Relaxed structures from a DFT study of interstitial H in amorphous In-Ga-Zn oxide (In:Ga:Zn = 3:1:2)

They can include metastable forms and reference structures, such as a clean host or a free molecule. Learned potentials proposed many of the starting structures, and made any amorphous part.

A periodic cell (Ga12HIn36O96Zn24, charge +1), relaxed in r2SCAN:
169
Lattice="12.9333 0 0 0 12.9333 0 0 0 12.9333" pbc="T T T"
O 4.056 11.45 0.039
Zn 3.239 3.313 0.102
O 7.052 6.731 0.16
O 8.047 4.183 0.286
Ga 0.949 5.133 0.393
O 7.1 10.557 0.372
O 7.738 0.668 0.614
O 5.204 2.84 0.626
O 4.163 5.404 0.698
O 10.333 2.991 0.917
In 6.133 4.863 0.859
O 12.13 5.176 1.007
O 10.711 12.62 0.96
In 8.902 11.543 1.146
Zn 11.077 6.799 1.238
Zn 8.42 7.764 1.238
O 0.127 0.616 1.344
O 1.776 6.657 1.254
O 12.067 8.53 1.347
Zn 5.855 9.23 1.33
Ga 12.642 11.741 1.254
O 1.861 3.861 1.355
In 1.256 8.77 1.357
O 9.48 9.658 1.944
O 1.589 10.969 1.894
In 3.592 11.759 2.05
O 5.621 12.583 2.078
In 10.959 1.411 2.209
In 8.959 4.279 2.221
O 9.485 6.395 2.281
Ga 7.399 1.046 2.441
Zn 4.523 2.124 2.44
O 3.107 0.803 2.464
In 3.119 5.384 2.542
O 7.093 8.376 2.579
Ga 11.127 9.415 2.715
O 8.87 2.18 2.839
O 4.751 10.066 2.79
O 6.898 4.901 2.868
O 12.126 10.916 2.89
In 1.241 1.283 3.047
O 8.107 12.276 3.028
O 12.58 2.537 3.244
In 12.486 4.586 3.185
O 6.163 1.926 3.422
O 1.618 8.675 3.429
O 4.29 6.833 3.535
O 4.002 3.745 3.646
O 12.113 6.641 3.634
In 6.258 11.325 3.685
O 10.44 4.345 3.768
In 6.431 6.806 3.825
Zn 8.532 8.967 3.826
O 1.449 5.299 3.956
O 10.683 0.5 4.093
In 1.02 10.711 4.101
In 3.675 8.75 4.184
O 10.502 8.809 4.333
In 10.186 6.436 4.38
Zn 9.58 2.65 4.633
In 6.227 3.619 4.614
O 0.611 12.766 4.596
H 3.373 1.611 4.78
O 3.079 10.695 4.841
O 8.286 7.172 4.888
In 0.74 7.309 4.883
In 9.135 12.214 4.884
O 2.452 1.782 5.03
O 7.801 10.394 4.954
In 2.377 3.91 5.179
O 5.527 8.345 5.32
O 5.556 12.193 5.465
O 8.194 3.739 5.617
O 6.131 5.534 5.594
In 11.813 0.675 5.83
O 8.334 0.917 5.782
O 0.242 9.624 5.752
Zn 11.241 9.861 5.756
O 2.592 7.579 5.919
Zn 1.738 0.232 6.105
O 10.842 2.53 6.176
In 4.446 6.614 6.214
Ga 4.163 11.264 6.222
O 5.518 2.472 6.282
O 10.639 11.711 6.319
O 0.663 3.657 6.395
O 10.304 5.813 6.48
O 3.596 4.721 6.576
In 8.067 5.678 6.587
In 6.932 9.21 6.614
In 6.534 0.717 6.755
O 12.841 6.693 6.76
In 11.899 4.508 7.182
O 2.942 12.23 7.182
O 0.326 0.766 7.414
In 9.105 2.654 7.373
Ga 4.552 3.433 7.476
O 4.96 10.124 7.481
Zn 11.078 7.309 7.603
O 7.628 7.5 7.643
O 11.008 9.24 7.612
Zn 1.57 7.003 7.733
Zn 0.263 9.817 7.696
Zn 1.289 2.507 7.779
O 7.82 10.61 7.944
O 3.266 2.219 8.01
O 4.515 7.245 8.188
In 9.939 10.917 8.241
Ga 3.642 0.455 8.436
O 7.728 1.51 8.354
O 8.392 4.445 8.358
O 5.386 12.874 8.416
O 10.888 3.262 8.748
O 1.647 8.75 8.74
O 5.289 4.441 8.809
In 3.69 9.051 8.839
O 2.329 5.677 8.935
O 10 6.861 9.233
O 12.8 10.962 9.181
In 6.156 11.052 9.189
Zn 0.488 12.762 9.231
O 12.366 5.586 9.261
Ga 4.13 5.787 9.298
Ga 8.243 7.369 9.363
Zn 9.971 4.813 9.51
O 0.952 3.155 9.575
O 9.868 12.342 9.634
O 2.348 0.497 9.734
Zn 7.005 4.195 9.73
Ga 0.999 4.975 9.984
Zn 11.999 2.474 10.126
In 8.187 0.75 10.164
O 5.09 9.578 10.29
Zn 2.501 2.4 10.45
O 7.425 6.054 10.442
O 7.722 8.733 10.492
Zn 11.462 6.761 10.572
O 2.615 10.829 10.623
In 0.814 9.77 10.716
O 12.532 0.686 10.826
O 7.115 11.968 10.836
O 4.392 6.656 10.863
O 7.054 2.645 10.982
O 12.187 8.424 11.029
O 3.939 3.449 11.155
O 9.694 1.438 11.415
In 6.115 7.686 11.412
O 4.959 0.629 11.519
O 10.354 5.125 11.453
Zn 7.984 10.31 11.474
In 10.869 12.565 11.545
In 3.016 12.675 11.602
Ga 5.37 2.401 11.682
O 1.5 5.587 11.659
O 12.63 3.251 11.92
Zn 3.767 9.817 11.907
Zn 8.611 5.889 12.1
O 9.699 10.847 12.124
O 2.286 1.549 12.332
O 2.01 8.759 12.344
Zn 0.397 1.545 12.544
In 3.156 6.901 12.489
In 11.015 9.282 12.474
O 12.501 10.945 12.496
Zn 8.55 2.353 12.678
Ga 11.2 4.023 12.661
O 9.839 7.556 12.744
O 4.754 8.439 12.91
In 6.05 12.378 12.862

A periodic cell (Ga12HIn36O96Zn24, charge +1), relaxed in HSE06:
169
Lattice="12.9333 0 0 0 12.9333 0 0 0 12.9333" pbc="T T T"
Zn 3.229 3.314 0.07
O 4.086 11.483 0.065
O 7.078 6.699 0.204
O 8.036 4.136 0.307
O 7.106 10.571 0.338
Ga 0.991 5.175 0.458
O 7.727 0.652 0.612
O 5.184 2.857 0.606
O 4.212 5.456 0.726
O 10.34 2.979 0.916
In 6.145 4.836 0.893
O 10.684 12.652 0.932
O 12.166 5.14 1.035
In 8.899 11.544 1.074
Zn 11.107 6.766 1.225
Ga 12.459 11.784 1.222
O 0.137 0.583 1.319
O 1.823 6.677 1.292
Zn 8.478 7.729 1.251
O 1.917 3.885 1.362
O 12.123 8.46 1.373
In 1.285 8.79 1.391
Zn 5.906 9.246 1.35
O 9.645 9.642 1.648
O 1.72 10.887 1.986
In 3.635 11.748 2.074
O 5.651 12.585 2.111
In 10.935 1.419 2.231
In 8.964 4.233 2.229
O 9.526 6.345 2.281
Zn 4.51 2.135 2.443
O 3.112 0.788 2.492
Ga 7.378 0.988 2.453
In 3.149 5.379 2.552
O 7.177 8.375 2.604
Ga 11.143 9.392 2.671
O 8.873 2.123 2.816
O 4.809 10.056 2.824
O 12.173 10.872 2.831
O 6.918 4.902 2.885
In 1.224 1.218 3.029
O 8.117 12.184 2.967
O 12.591 2.505 3.199
In 12.465 4.538 3.23
O 6.179 1.984 3.369
O 4.312 6.837 3.544
O 1.62 8.62 3.478
O 4.006 3.755 3.67
O 12.099 6.573 3.739
In 6.275 11.317 3.717
O 10.417 4.275 3.78
In 6.438 6.796 3.825
O 1.447 5.273 3.943
O 10.738 0.344 4.01
Zn 8.512 8.891 3.96
In 1.05 10.686 4.082
In 3.687 8.74 4.185
O 10.46 8.868 4.277
In 10.172 6.329 4.391
In 6.218 3.621 4.623
O 0.624 12.732 4.586
H 3.307 1.633 4.732
Zn 9.421 2.502 4.672
In 9.141 12.17 4.815
O 8.307 7.091 4.898
In 0.769 7.251 4.891
O 3.089 10.649 4.861
O 2.399 1.81 5.006
O 7.784 10.371 4.993
In 2.362 3.917 5.187
O 5.54 8.324 5.335
O 8.177 0.862 5.496
O 5.54 12.194 5.458
O 6.131 5.533 5.596
O 8.179 3.736 5.671
Zn 11.247 9.86 5.739
In 11.794 0.581 5.799
O 0.236 9.698 5.769
O 2.598 7.549 5.933
Zn 1.73 0.245 6.093
O 10.731 2.307 6.13
In 4.452 6.605 6.212
Ga 4.156 11.27 6.214
O 5.506 2.494 6.284
O 10.584 11.703 6.293
O 0.629 3.736 6.411
O 10.317 5.824 6.522
O 3.58 4.734 6.568
In 8.053 5.669 6.609
In 6.545 0.75 6.693
In 6.879 9.213 6.665
O 12.844 6.78 6.809
O 2.951 12.254 7.163
In 12.042 4.755 7.323
O 0.32 0.762 7.389
In 9.204 2.742 7.427
Ga 4.526 3.449 7.468
O 4.95 10.138 7.475
Zn 10.963 7.391 7.599
O 10.912 9.283 7.583
O 7.64 7.499 7.652
Zn 0.33 9.878 7.695
Zn 1.23 2.517 7.756
Zn 1.6 7.066 7.76
O 3.229 2.241 7.968
O 7.76 10.597 7.98
O 7.869 1.431 8.224
O 4.547 7.244 8.179
In 9.854 10.943 8.186
O 5.396 0.011 8.378
Ga 3.643 0.495 8.401
O 8.396 4.463 8.395
O 10.961 3.373 8.692
O 1.697 8.802 8.748
O 5.27 4.454 8.799
In 3.726 9.031 8.831
O 2.342 5.724 8.964
O 12.826 10.963 9.191
In 6.096 11.126 9.179
Zn 0.525 12.757 9.223
O 12.412 5.667 9.343
Ga 4.142 5.811 9.312
O 9.98 6.886 9.271
Ga 8.211 7.367 9.388
Zn 9.974 4.847 9.538
O 0.966 3.21 9.558
O 9.839 12.365 9.561
O 2.387 0.507 9.727
Zn 6.976 4.213 9.732
Ga 1.038 5.015 10.037
In 8.157 0.771 10.107
Zn 12.03 2.512 10.099
O 5.016 9.697 10.277
Zn 2.499 2.403 10.421
O 7.421 6.044 10.473
O 7.656 8.713 10.518
Zn 11.421 6.818 10.632
O 12.508 0.69 10.785
In 0.766 9.803 10.784
O 2.502 10.9 10.772
O 7.099 12.007 10.8
O 7.027 2.623 10.916
O 4.399 6.704 10.866
O 3.942 3.448 11.132
O 12.153 8.475 11.097
O 9.656 1.425 11.369
Zn 7.96 10.341 11.415
In 10.835 12.57 11.436
O 4.957 0.635 11.538
O 10.357 5.083 11.469
In 6.135 7.646 11.489
In 3.016 12.709 11.637
Ga 5.366 2.403 11.672
O 1.542 5.581 11.713
O 12.617 3.225 11.898
Zn 3.75 9.85 11.933
O 9.689 10.88 12.032
Zn 8.619 5.842 12.127
O 2.266 1.572 12.311
O 2.03 8.743 12.378
Zn 0.377 1.52 12.52
In 3.187 6.926 12.52
O 12.453 10.929 12.519
In 10.95 9.296 12.553
Zn 8.571 2.313 12.692
Ga 11.229 4.01 12.678
O 9.88 7.483 12.713
O 4.794 8.469 12.918
In 6.049 12.385 12.867

A periodic cell (Ga12In36O96Zn24), relaxed in r2SCAN:
168
Lattice="12.9333 0 0 0 12.9333 0 0 0 12.9333" pbc="T T T"
O 4.754 8.449 0.008
O 4.059 11.446 0.071
Zn 3.231 3.177 0.203
O 7.05 6.722 0.201
O 8.034 4.18 0.327
Ga 0.96 5.118 0.434
O 7.094 10.565 0.405
O 7.722 0.672 0.653
O 5.201 2.838 0.676
O 4.183 5.466 0.765
O 10.31 2.991 0.941
In 6.116 4.833 0.917
O 12.134 5.17 1.038
O 10.693 12.621 0.983
In 8.895 11.541 1.18
O 1.769 6.652 1.296
Zn 11.078 6.788 1.264
Zn 8.416 7.756 1.274
Ga 12.673 11.723 1.295
O 0.123 0.597 1.389
O 1.877 3.861 1.403
O 12.062 8.519 1.381
In 1.252 8.758 1.4
Zn 5.852 9.238 1.362
O 1.582 10.941 1.917
O 9.476 9.651 1.972
In 3.579 11.763 2.08
O 5.619 12.573 2.135
In 10.951 1.403 2.23
O 3.05 0.814 2.295
In 8.957 4.277 2.261
O 9.49 6.397 2.313
Ga 7.375 1.046 2.481
In 3.125 5.388 2.587
O 7.089 8.38 2.614
Zn 4.43 2.072 2.684
Ga 11.122 9.406 2.746
O 4.742 10.063 2.817
O 8.853 2.179 2.872
O 6.914 4.91 2.912
O 12.119 10.904 2.917
In 1.239 1.295 3.125
O 8.102 12.273 3.061
O 12.528 2.544 3.192
In 12.495 4.578 3.236
O 6.156 1.909 3.493
O 1.607 8.67 3.478
O 4.28 6.837 3.616
O 4.079 3.801 3.678
O 12.117 6.63 3.678
In 6.253 11.312 3.728
O 10.434 4.351 3.809
In 6.429 6.81 3.863
Zn 8.53 8.964 3.867
O 1.465 5.286 4.006
O 10.672 0.516 4.133
In 3.669 8.764 4.223
In 1.006 10.706 4.158
In 10.186 6.433 4.418
O 10.502 8.805 4.367
O 0.578 12.716 4.645
Zn 9.603 2.64 4.662
In 6.227 3.628 4.654
O 2.273 1.843 4.887
O 8.287 7.173 4.918
In 0.748 7.281 4.927
O 3.076 10.703 4.855
In 9.132 12.225 4.914
O 7.805 10.391 4.993
In 2.391 3.83 5.196
O 5.524 8.36 5.357
O 5.566 12.168 5.515
O 8.211 3.749 5.641
O 6.135 5.547 5.637
O 8.318 0.917 5.816
O 0.228 9.622 5.805
Zn 11.231 9.853 5.803
In 11.839 0.65 5.863
Zn 1.816 0.419 6.045
O 2.58 7.605 5.974
O 10.844 2.507 6.221
In 4.419 6.604 6.217
Ga 4.129 11.29 6.252
O 5.585 2.518 6.365
O 10.623 11.708 6.353
O 0.66 3.781 6.487
O 10.29 5.826 6.525
O 3.584 4.719 6.59
In 8.062 5.682 6.623
In 6.908 9.225 6.657
In 6.517 0.718 6.784
O 12.812 6.749 6.81
In 11.87 4.528 7.25
O 2.892 12.272 7.166
O 0.335 0.785 7.446
In 9.09 2.644 7.392
Ga 4.536 3.444 7.504
O 4.92 10.142 7.514
Zn 11.055 7.33 7.648
O 7.634 7.515 7.677
O 10.954 9.252 7.654
Zn 0.281 9.844 7.728
Zn 1.253 2.537 7.79
Zn 1.541 7.009 7.776
O 3.236 2.231 8.001
O 7.78 10.628 7.986
O 4.53 7.236 8.199
In 9.9 10.931 8.268
Ga 3.602 0.47 8.436
O 7.733 1.485 8.386
O 8.372 4.437 8.389
O 5.349 12.893 8.441
O 10.864 3.265 8.8
O 1.646 8.757 8.788
O 5.259 4.431 8.864
In 3.693 9.025 8.863
O 2.32 5.696 8.974
O 12.807 10.968 9.215
In 6.112 11.081 9.223
Zn 0.488 12.776 9.238
O 12.361 5.595 9.309
Ga 4.122 5.798 9.324
O 9.985 6.852 9.277
Ga 8.23 7.371 9.401
O 0.944 3.162 9.611
Zn 9.937 4.804 9.559
O 9.851 12.338 9.678
O 2.348 0.505 9.766
Zn 6.985 4.19 9.758
Ga 0.995 4.98 10.021
In 8.175 0.755 10.207
Zn 11.998 2.471 10.161
O 5.077 9.586 10.316
Zn 2.491 2.41 10.483
O 7.411 6.049 10.475
O 7.715 8.725 10.544
Zn 11.447 6.758 10.616
O 2.598 10.84 10.677
In 0.805 9.773 10.756
O 12.521 0.679 10.854
O 4.371 6.691 10.88
O 7.094 11.974 10.869
O 7.045 2.647 11.011
O 12.173 8.427 11.059
O 3.915 3.445 11.224
O 9.683 1.432 11.457
O 10.341 5.118 11.495
In 6.111 7.677 11.462
Zn 7.967 10.321 11.498
O 4.954 0.641 11.567
In 10.862 12.561 11.584
In 3.016 12.681 11.635
Ga 5.366 2.418 11.737
O 1.486 5.593 11.698
Zn 3.758 9.817 11.939
O 12.622 3.235 11.964
Zn 8.595 5.873 12.142
O 9.687 10.84 12.153
O 2.252 1.541 12.344
O 2.004 8.751 12.382
In 3.151 6.895 12.526
In 11.005 9.28 12.511
O 12.491 10.938 12.533
Zn 0.369 1.522 12.596
Zn 8.55 2.351 12.727
Ga 11.199 4.021 12.701
O 9.838 7.548 12.774
In 6.036 12.389 12.911

A periodic cell (Ga12HIn36O96Zn24, net moment 1 μB), relaxed in r2SCAN:
169
Lattice="12.9333 0 0 0 12.9333 0 0 0 12.9333" pbc="T T T"
O 4.8 8.492 0.011
O 7.122 6.769 0.182
O 7.979 4.139 0.257
O 7.078 10.609 0.321
Ga 1.072 4.943 0.498
O 7.608 0.767 0.642
Zn 3.355 2.565 0.615
In 6.089 4.861 0.724
O 10.256 2.992 0.929
O 10.629 12.677 0.874
O 4.299 5.704 1.031
O 12.219 5.07 1.064
In 8.885 11.543 1.089
Zn 11.161 6.706 1.223
Ga 12.789 11.666 1.249
O 0.159 0.548 1.256
O 1.77 6.551 1.333
Zn 8.496 7.758 1.254
O 12.1 8.446 1.383
In 1.265 8.662 1.411
Zn 5.914 9.266 1.356
O 1.998 3.715 1.507
O 9.612 9.597 1.615
H 4.723 2.696 1.699
O 1.618 10.927 1.902
In 3.571 11.786 2.006
O 3.014 0.899 2.091
O 5.576 12.593 2.121
In 10.823 1.375 2.198
In 8.881 4.264 2.229
O 9.532 6.369 2.249
Ga 7.231 1.006 2.514
O 7.143 8.399 2.618
In 3.127 5.345 2.704
Ga 11.107 9.392 2.67
O 8.738 2.148 2.814
O 6.852 4.883 2.842
O 4.724 10.066 2.773
O 12.144 10.868 2.837
O 8.037 12.182 2.947
In 1.16 1.302 2.991
O 12.429 2.478 3.132
In 12.454 4.505 3.335
Zn 4.101 1.988 3.351
O 6.017 1.939 3.542
O 1.599 8.657 3.482
O 12.101 6.582 3.737
O 4.235 6.844 3.741
In 6.207 11.29 3.723
O 10.358 4.299 3.789
In 6.38 6.776 3.799
O 10.668 0.272 3.963
O 4.085 3.908 3.968
Zn 8.44 8.895 4.016
O 1.444 5.209 4.082
In 0.996 10.714 4.141
In 3.662 8.799 4.239
O 10.404 8.862 4.272
In 10.152 6.359 4.38
O 2.421 1.863 4.602
Zn 9.362 2.521 4.64
O 0.622 12.764 4.565
In 6.179 3.669 4.754
O 3.052 10.731 4.833
In 9.053 12.189 4.832
O 8.268 7.092 4.871
In 0.761 7.236 4.922
O 7.734 10.393 5.024
O 8.04 0.921 5.346
In 2.396 3.802 5.407
O 5.511 8.41 5.368
O 5.485 12.25 5.43
O 6.12 5.618 5.643
In 11.788 0.549 5.72
O 8.17 3.782 5.672
Zn 11.165 9.872 5.73
O 0.158 9.67 5.772
Zn 1.867 0.555 5.963
O 2.543 7.635 5.984
O 10.681 2.264 6.058
In 4.4 6.637 6.246
Ga 4.079 11.391 6.229
O 10.525 11.703 6.291
O 0.48 3.745 6.377
O 10.299 5.888 6.528
O 5.546 2.652 6.557
In 8.039 5.727 6.624
In 6.498 0.818 6.685
In 6.795 9.283 6.74
O 3.509 4.814 6.798
O 12.828 6.826 6.875
O 2.869 12.368 7.139
O 0.245 0.729 7.323
O 2.915 2.205 7.356
In 9.214 2.766 7.401
In 12.024 4.84 7.388
O 4.887 10.28 7.516
Zn 10.958 7.433 7.627
O 10.904 9.317 7.603
O 7.653 7.57 7.674
Zn 0.197 9.879 7.7
Zn 0.972 2.496 7.752
Ga 4.398 3.457 7.777
Zn 1.612 7.141 7.785
O 7.739 10.672 8.018
O 8.046 1.244 8.1
O 4.452 7.498 8.196
In 9.849 10.997 8.224
O 5.326 0.105 8.348
Ga 3.581 0.733 8.334
O 8.435 4.49 8.379
O 10.969 3.364 8.703
O 5.33 4.749 8.788
O 1.592 8.861 8.761
In 3.61 9.301 8.918
O 2.332 5.885 9.081
Zn 0.435 12.755 9.11
O 12.735 10.972 9.216
In 6.068 11.266 9.196
Ga 4.155 6.05 9.298
O 10.01 6.886 9.287
O 12.391 5.682 9.445
Ga 8.261 7.424 9.396
O 0.94 3.265 9.543
O 2.264 0.485 9.626
O 4.169 2.494 9.575
Zn 9.974 4.835 9.566
O 9.935 12.392 9.634
Zn 6.993 4.344 9.691
In 8.288 0.821 10.065
Ga 1.045 5.065 10.086
Zn 11.984 2.516 10.15
O 5.125 9.712 10.323
Zn 2.385 2.382 10.393
O 7.469 6.103 10.476
O 7.775 8.755 10.561
O 2.611 10.751 10.583
O 7.106 2.619 10.657
In 0.753 9.774 10.745
O 12.543 0.709 10.779
Zn 11.345 6.795 10.76
O 7.143 12.102 10.807
Ga 5.337 2.331 11.04
O 4.484 6.62 10.987
O 12.169 8.444 11.117
O 9.735 1.512 11.393
Zn 7.967 10.426 11.375
In 3.041 12.65 11.43
O 4.94 0.604 11.488
O 10.349 5.019 11.49
In 6.163 7.756 11.473
In 10.89 12.588 11.552
O 1.694 5.397 11.779
O 12.663 3.212 11.96
Zn 3.765 9.811 11.962
O 9.697 10.872 12.04
Zn 8.634 5.862 12.13
O 2.328 1.593 12.181
O 2.042 8.714 12.405
Zn 0.407 1.472 12.499
O 4.898 3.342 12.538
O 12.51 10.936 12.498
In 3.213 6.866 12.605
In 10.954 9.297 12.554
Zn 8.559 2.318 12.702
Ga 11.236 3.974 12.724
O 9.972 7.418 12.665
O 4.008 11.506 12.925
In 6.028 12.434 12.861

A periodic cell (Ga12HIn36O96Zn24, net moment 1 μB), relaxed in HSE06:
169
Lattice="12.9333 0 0 0 12.9333 0 0 0 12.9333" pbc="T T T"
O 4.823 8.459 0.034
O 4.03 11.524 0.005
O 7.155 6.917 0.188
O 7.961 4.276 0.274
O 7.118 10.662 0.336
H 5.736 2.281 0.367
Ga 1.088 4.899 0.485
O 7.181 1.182 0.608
Zn 3.2 2.382 0.705
O 10.37 12.859 0.773
O 10.207 3.039 0.924
In 6.198 5.133 0.872
O 4.249 5.435 0.854
O 12.241 5.059 1.057
Zn 11.178 6.692 1.236
In 8.94 11.433 1.15
O 0.141 0.461 1.27
O 1.827 6.493 1.319
Zn 8.56 7.795 1.3
Ga 0.069 11.566 1.264
O 12.152 8.405 1.409
In 1.307 8.577 1.432
Zn 5.934 9.253 1.385
O 1.993 3.678 1.508
O 9.693 9.569 1.662
O 1.732 10.888 1.952
In 3.621 11.801 2.02
O 5.57 12.611 2.133
O 3.033 0.945 2.163
In 10.756 1.392 2.194
In 8.9 4.278 2.247
O 9.556 6.365 2.273
Ga 7.159 1.08 2.505
In 3.166 5.314 2.659
O 7.195 8.43 2.654
Ga 11.194 9.354 2.709
O 8.703 2.175 2.818
O 4.764 10.082 2.794
O 12.22 10.838 2.816
O 6.893 4.968 2.893
O 8.018 12.249 2.888
In 1.117 1.27 3.01
O 12.41 2.471 3.052
In 12.437 4.487 3.306
O 5.963 2.014 3.535
O 4.312 6.908 3.462
O 1.585 8.615 3.499
Zn 4.067 1.925 3.567
O 12.1 6.546 3.75
In 6.216 11.325 3.726
O 10.357 4.292 3.806
O 10.657 0.256 3.937
In 6.4 6.85 3.87
O 4.057 3.914 3.966
O 1.442 5.19 4.029
Zn 8.494 8.915 4.056
In 3.676 8.741 4.209
In 1.024 10.686 4.171
O 10.452 8.867 4.299
In 10.161 6.341 4.402
O 0.591 12.744 4.551
O 2.346 1.875 4.663
Zn 9.299 2.518 4.659
In 6.151 3.696 4.779
O 3.064 10.654 4.829
In 9.027 12.22 4.802
O 8.297 7.105 4.91
In 0.79 7.156 4.901
O 7.723 10.422 5.014
O 7.983 0.91 5.338
In 2.367 3.844 5.387
O 5.49 8.363 5.397
O 5.441 12.271 5.424
In 11.743 0.53 5.719
O 8.139 3.801 5.694
O 6.105 5.638 5.65
O 0.161 9.753 5.815
Zn 11.174 9.909 5.763
O 2.593 7.547 5.926
Zn 1.785 0.52 5.968
O 10.622 2.216 6.062
Ga 4.074 11.339 6.203
O 10.474 11.735 6.29
O 0.481 3.771 6.394
In 4.429 6.618 6.364
O 10.307 5.896 6.542
O 5.497 2.655 6.559
In 8.037 5.744 6.64
In 6.457 0.837 6.682
In 6.78 9.294 6.745
O 3.487 4.789 6.798
O 12.847 6.843 6.85
O 2.816 12.294 7.082
O 0.216 0.736 7.318
In 9.205 2.797 7.414
In 12.03 4.871 7.396
O 2.938 2.179 7.47
O 4.878 10.283 7.529
Zn 10.956 7.468 7.611
O 10.846 9.351 7.616
Zn 0.975 2.503 7.744
O 7.634 7.585 7.681
Zn 0.246 9.922 7.72
Ga 4.372 3.458 7.813
Zn 1.62 7.147 7.783
O 7.689 10.702 8.011
O 7.979 1.317 8.098
In 9.783 11.024 8.205
Ga 3.505 0.608 8.272
O 4.436 7.512 8.256
O 5.276 0.119 8.36
O 8.421 4.514 8.386
O 10.954 3.396 8.686
O 5.359 4.815 8.689
O 1.618 8.861 8.752
In 3.616 9.32 8.948
O 2.347 5.879 9.084
Zn 0.363 12.774 9.13
In 6.058 11.287 9.223
Ga 4.161 6.035 9.33
O 10.018 6.907 9.283
O 12.765 10.965 9.252
O 12.423 5.69 9.417
Ga 8.274 7.454 9.394
O 0.893 3.249 9.549
O 2.253 0.451 9.616
Zn 9.961 4.861 9.562
O 9.843 12.398 9.637
Zn 6.962 4.394 9.688
O 4.088 2.795 9.778
In 8.215 0.867 10.042
Ga 1.06 5.048 10.069
Zn 11.955 2.545 10.156
O 5.132 9.723 10.345
Zn 2.327 2.336 10.399
O 7.484 6.147 10.49
O 7.78 8.801 10.534
O 2.624 10.704 10.606
O 7.021 2.675 10.68
Zn 11.38 6.794 10.729
O 12.443 0.699 10.777
In 0.763 9.768 10.757
O 7.163 12.117 10.822
Ga 5.287 2.276 11.044
O 4.54 6.584 11.009
O 12.227 8.412 11.139
O 9.631 1.596 11.349
O 4.933 0.515 11.352
In 6.167 7.819 11.443
Zn 8.035 10.456 11.379
In 3.038 12.597 11.405
O 10.378 5.04 11.481
In 10.745 12.674 11.552
O 1.695 5.364 11.767
O 12.636 3.166 11.992
Zn 3.769 9.797 12.025
Zn 8.671 5.942 12.122
O 9.771 10.839 12.068
O 2.266 1.479 12.173
O 2.081 8.668 12.44
Zn 0.336 1.397 12.501
In 3.232 6.827 12.584
In 11.042 9.282 12.572
O 12.607 10.85 12.561
Zn 8.482 2.425 12.672
Ga 11.229 3.984 12.728
O 10.007 7.438 12.691
In 6.034 12.448 12.844
O 5.034 2.851 12.907
